Relaxed surfaces of AlGa3Pt2 (Pn-3m)

Miller indices refer to the conventional cell with roughly a = 5.9 Å. A slab's termination, or an adsorbate's site, needn't be the most stable one. Unless it was free, the lattice is the bulk crystal's, which may come from another functional.

A (111) slab with C added as an adsorbate (6 Al, 1 C, 18 Ga and 12 Pt atoms), relaxed in r2SCAN with the first 20 atoms held:
37
Lattice="8.3793 0 0 4.1897 7.2567 0 0 0 22.7721" pbc="T T F"
Ga 8.379 2.427 6.114
Ga 6.292 6.043 6.114
Ga 10.467 6.043 6.114
Al 4.19 2.419 6.198
Pt 0 0 6.759
Pt 6.286 3.629 6.771
Pt 10.473 3.629 6.771
Pt 8.379 7.255 6.771
Ga 2.088 1.206 7.557
Ga 6.291 1.206 7.557
Ga 4.19 4.845 7.557
Al 8.379 4.838 7.575
Al 0 0 9.273
Ga 4.19 0.005 9.312
Ga 2.099 3.626 9.312
Ga 6.28 3.626 9.312
Pt 2.095 1.209 10.136
Pt 6.284 1.209 10.136
Pt 4.19 4.838 10.136
Pt 8.379 4.838 10.136
Ga 10.495 6.059 10.93
Al 4.16 2.402 11.036
Ga 8.382 2.396 10.975
Ga 6.266 6.061 10.975
Al 8.46 4.884 12.631
Ga 1.978 1.142 12.729
Ga 6.216 1.259 12.702
Ga 4.198 4.754 12.702
Pt 8.283 2.498 13.545
Pt 6.305 5.924 13.545
Pt 10.517 6.072 13.464
Pt 4.027 2.325 13.55
Al 0.029 0.017 13.979
C 7.148 4.127 14.038
Ga 10.442 3.673 14.187
Ga 8.402 7.207 14.187
Ga 5.707 3.295 15.067

A (111) slab with C added as an adsorbate (6 Al, 1 C, 18 Ga and 12 Pt atoms), relaxed in r2SCAN with the first 20 atoms held:
37
Lattice="8.3793 0 0 4.1897 7.2567 0 0 0 22.7721" pbc="T T F"
Ga 8.379 2.427 6.114
Ga 6.292 6.043 6.114
Ga 10.467 6.043 6.114
Al 4.19 2.419 6.198
Pt 0 0 6.759
Pt 6.286 3.629 6.771
Pt 10.473 3.629 6.771
Pt 8.379 7.255 6.771
Ga 2.088 1.206 7.557
Ga 6.291 1.206 7.557
Ga 4.19 4.845 7.557
Al 8.379 4.838 7.575
Al 0 0 9.273
Ga 4.19 0.005 9.312
Ga 2.099 3.626 9.312
Ga 6.28 3.626 9.312
Pt 2.095 1.209 10.136
Pt 6.284 1.209 10.136
Pt 4.19 4.838 10.136
Pt 8.379 4.838 10.136
Ga 8.38 2.413 10.861
Ga 6.283 6.069 10.948
Al 4.173 2.398 10.985
Ga 10.495 6.038 11.034
Ga 6.284 1.055 12.696
Ga 2.173 1.179 12.708
Ga 4.203 4.82 12.689
Al 8.498 4.873 12.69
Pt 8.184 2.514 13.345
Pt 4.249 2.367 13.491
Pt 6.354 6.014 13.473
Pt 10.593 5.957 13.673
Ga 6.219 3.673 14.213
Ga 8.458 7.187 14.259
Al 0.183 0.042 14.396
C 1.166 1.777 14.644
Ga 2.169 3.523 14.553

A (111) slab with CH3 added as an adsorbate (6 Al, 1 C, 18 Ga, 3 H and 12 Pt atoms), relaxed in r2SCAN with the first 20 atoms held:
40
Lattice="8.3793 0 0 4.1897 7.2567 0 0 0 22.7721" pbc="T T F"
Ga 8.379 2.427 6.114
Ga 6.292 6.043 6.114
Ga 10.467 6.043 6.114
Al 4.19 2.419 6.198
Pt 0 0 6.759
Pt 6.286 3.629 6.771
Pt 10.473 3.629 6.771
Pt 8.379 7.255 6.771
Ga 2.088 1.206 7.557
Ga 6.291 1.206 7.557
Ga 4.19 4.845 7.557
Al 8.379 4.838 7.575
Al 0 0 9.273
Ga 4.19 0.005 9.312
Ga 2.099 3.626 9.312
Ga 6.28 3.626 9.312
Pt 2.095 1.209 10.136
Pt 6.284 1.209 10.136
Pt 4.19 4.838 10.136
Pt 8.379 4.838 10.136
Ga 8.379 2.409 10.925
Ga 6.276 6.052 10.924
Ga 10.483 6.052 10.924
Al 4.19 2.419 10.976
Ga 2.056 1.184 12.705
Ga 6.325 1.184 12.705
Al 8.38 4.835 12.664
Ga 4.19 4.881 12.705
Pt 4.19 2.417 13.484
Pt 8.38 2.422 13.472
Pt 6.292 6.041 13.469
Pt 10.468 6.041 13.47
Ga 2.095 3.626 14.129
Ga 6.286 3.626 14.129
Ga 8.38 7.254 14.129
Al 4.191 7.252 14.473
C 4.194 7.241 16.439
H 0.886 0.499 16.829
H 7.497 0.488 16.832
H 4.201 6.219 16.824

A (111) slab with CH3 added as an adsorbate (6 Al, 1 C, 18 Ga, 3 H and 12 Pt atoms), relaxed in r2SCAN with the first 20 atoms held:
40
Lattice="8.3793 0 0 4.1897 7.2567 0 0 0 22.7721" pbc="T T F"
Ga 8.379 2.427 6.114
Ga 6.292 6.043 6.114
Ga 10.467 6.043 6.114
Al 4.19 2.419 6.198
Pt 0 0 6.759
Pt 6.286 3.629 6.771
Pt 10.473 3.629 6.771
Pt 8.379 7.255 6.771
Ga 2.088 1.206 7.557
Ga 6.291 1.206 7.557
Ga 4.19 4.845 7.557
Al 8.379 4.838 7.575
Al 0 0 9.273
Ga 4.19 0.005 9.312
Ga 2.099 3.626 9.312
Ga 6.28 3.626 9.312
Pt 2.095 1.209 10.136
Pt 6.284 1.209 10.136
Pt 4.19 4.838 10.136
Pt 8.379 4.838 10.136
Ga 8.377 2.411 10.924
Ga 6.276 6.049 10.925
Ga 10.484 6.054 10.938
Al 4.193 2.421 10.952
Ga 2.091 1.207 12.676
Ga 6.275 1.261 12.709
Ga 4.229 4.804 12.708
Al 8.33 4.809 12.684
Pt 4.18 2.413 13.47
Pt 8.372 2.422 13.478
Pt 6.283 6.039 13.478
Pt 10.469 6.044 13.465
Ga 10.46 3.639 14.117
Ga 8.381 7.239 14.118
Al 12.556 7.249 14.052
Ga 6.31 3.642 14.488
C 6.174 3.565 16.46
H 6.14 2.525 16.783
H 5.264 4.07 16.783
H 7.036 4.054 16.914

A (111) slab (6 Al, 18 Ga and 12 Pt atoms), relaxed in r2SCAN with the first 20 atoms held:
36
Lattice="8.3793 0 0 4.1897 7.2567 0 0 0 22.7721" pbc="T T F"
Ga 8.379 2.427 6.114
Ga 6.292 6.043 6.114
Ga 10.467 6.043 6.114
Al 4.19 2.419 6.198
Pt 0 0 6.759
Pt 6.286 3.629 6.771
Pt 10.473 3.629 6.771
Pt 8.379 7.255 6.771
Ga 2.088 1.206 7.557
Ga 6.291 1.206 7.557
Ga 4.19 4.845 7.557
Al 8.379 4.838 7.575
Al 0 0 9.273
Ga 4.19 0.005 9.312
Ga 2.099 3.626 9.312
Ga 6.28 3.626 9.312
Pt 2.095 1.209 10.136
Pt 6.284 1.209 10.136
Pt 4.19 4.838 10.136
Pt 8.379 4.838 10.136
Ga 8.379 2.411 10.947
Ga 6.277 6.051 10.947
Ga 10.481 6.051 10.947
Al 4.19 2.419 10.974
Ga 2.102 1.213 12.69
Ga 6.279 1.213 12.69
Ga 4.19 4.83 12.69
Al 8.38 4.838 12.67
Pt 4.19 2.419 13.505
Pt 8.38 2.421 13.496
Pt 6.287 6.046 13.496
Pt 10.473 6.046 13.497
Al 0.001 0 14.086
Ga 6.294 3.633 14.181
Ga 10.466 3.633 14.181
Ga 8.38 7.247 14.181
